Relaxed structures: P63/mmc Ti2GaN(0001) on Fm-3m Cu(100)

5 cells of Ti2GaN(0001) on 6 of Cu(100), with [1-100] along [011]; the film is strained by +1.2% and −2.6% in the plane and +0.5% along its normal. The learned potential PET-MAD placed the film on the substrate, for up to three pairs of terminations. DFT then relaxed up to 6 Å on each side of the interface, with the rest of the substrate held and the rest of the film rigid, and the same atoms of each slab alone.

The interface (42 Cu, 10 Ga, 10 N and 20 Ti atoms), relaxed in r2SCAN+rVV10:
82
Lattice="-5.0479 0 0 -2.5239 -7.5718 0 0 0 38.4" pbc="T T F"
Cu -5.048 -5.049 7.337
Cu -2.524 -5.049 7.337
Cu -5.048 -2.525 7.337
Cu -2.524 -2.525 7.337
Cu -5.048 -0.001 7.337
Cu -2.524 -0.001 7.337
Cu -6.311 -6.311 9.055
Cu -3.787 -6.311 9.055
Cu -3.787 -3.787 9.055
Cu -1.263 -3.787 9.055
Cu -3.787 -1.263 9.055
Cu -1.263 -1.263 9.055
Cu -5.047 -7.571 10.833
Cu -2.523 -7.571 10.833
Cu -5.047 -5.047 10.833
Cu -2.523 -5.047 10.833
Cu -5.047 -2.523 10.833
Cu -2.523 -2.523 10.833
Cu -6.31 -6.31 12.587
Cu -3.786 -6.31 12.587
Cu -3.786 -3.786 12.587
Cu -1.262 -3.786 12.587
Cu -3.786 -1.262 12.587
Cu -1.262 -1.262 12.587
Cu -2.527 -7.57 14.364
Cu -5.051 -5.048 14.364
Cu -2.518 -5.049 14.368
Cu -5.057 -2.523 14.361
Cu -2.513 -2.526 14.369
Cu -2.517 0 14.367
Cu -6.304 -6.31 16.136
Cu -3.781 -6.311 16.138
Cu -3.791 -3.786 16.109
Cu -3.79 -1.264 16.108
Cu -6.3 -3.786 16.165
Cu -1.251 -1.262 16.166
Cu -7.543 -7.539 17.928
Cu -5.02 -5.08 17.928
Cu -2.54 -5.013 17.912
Cu -4.999 -2.521 17.941
Cu -2.563 -2.526 17.909
Cu -2.544 -0.039 17.913
Ti -3.845 -4.024 20.049
Ti -3.845 -1.057 20.048
Ti -3.838 -7.034 20.065
Ti -6.363 -5.627 20.062
Ti -1.312 -2.547 20.087
N -5.533 -7.099 21.225
N -3.011 -5.556 21.224
N -5.54 -4.068 21.203
N -3.009 -2.541 21.238
N -0.493 -1.018 21.202
Ti -7.226 -7.088 22.368
Ti -4.702 -5.561 22.368
Ti -2.174 -4.059 22.368
Ti -4.704 -2.538 22.369
Ti -2.174 -1.021 22.369
Ga -3.882 -7.087 24.537
Ga -6.406 -5.572 24.537
Ga -3.882 -4.058 24.537
Ga -1.358 -2.544 24.537
Ga -3.882 -1.029 24.537
Ti -7.243 -7.087 26.676
Ti -4.719 -5.573 26.676
Ti -2.195 -4.058 26.676
Ti -4.719 -2.544 26.676
Ti -2.195 -1.03 26.676
N -5.554 -7.086 27.841
N -3.03 -5.572 27.841
N -5.554 -4.057 27.841
N -3.03 -2.543 27.841
N -0.506 -1.029 27.841
Ti -3.864 -7.087 29
Ti -6.388 -5.573 29
Ti -3.864 -4.058 29
Ti -1.34 -2.544 29
Ti -3.864 -1.03 29
Ga -7.217 -7.085 31.164
Ga -4.693 -5.571 31.164
Ga -2.169 -4.056 31.164
Ga -4.693 -2.542 31.164
Ga -2.169 -1.028 31.164

The strained slab of P63/mmc Ti2GaN(0001) alone (10 Ga, 10 N and 20 Ti atoms), relaxed in r2SCAN+rVV10:
40
Lattice="-5.0479 0 0 -2.5239 -7.5718 0 0 0 25.6" pbc="T T F"
Ti -3.823 -7.084 7.253
Ti -6.347 -5.57 7.253
Ti -3.823 -4.055 7.253
Ti -1.299 -2.541 7.253
Ti -3.823 -1.026 7.253
N -5.509 -7.084 8.391
N -2.985 -5.57 8.391
N -5.509 -4.056 8.391
N -2.985 -2.541 8.391
N -0.461 -1.027 8.391
Ti -7.195 -7.084 9.545
Ti -4.671 -5.57 9.545
Ti -2.147 -4.055 9.545
Ti -4.671 -2.541 9.545
Ti -2.147 -1.026 9.545
Ga -3.85 -7.086 11.713
Ga -6.373 -5.572 11.713
Ga -3.85 -4.058 11.713
Ga -1.326 -2.543 11.713
Ga -3.85 -1.029 11.713
Ti -7.21 -7.086 13.852
Ti -4.686 -5.572 13.852
Ti -2.162 -4.058 13.852
Ti -4.686 -2.543 13.852
Ti -2.162 -1.029 13.852
N -5.521 -7.086 15.017
N -2.997 -5.571 15.017
N -5.521 -4.057 15.017
N -2.997 -2.543 15.017
N -0.473 -1.028 15.017
Ti -3.831 -7.086 16.176
Ti -6.355 -5.572 16.176
Ti -3.831 -4.058 16.176
Ti -1.307 -2.543 16.176
Ti -3.831 -1.029 16.176
Ga -7.184 -7.084 18.34
Ga -4.66 -5.57 18.34
Ga -2.136 -4.056 18.34
Ga -4.66 -2.541 18.34
Ga -2.136 -1.027 18.34
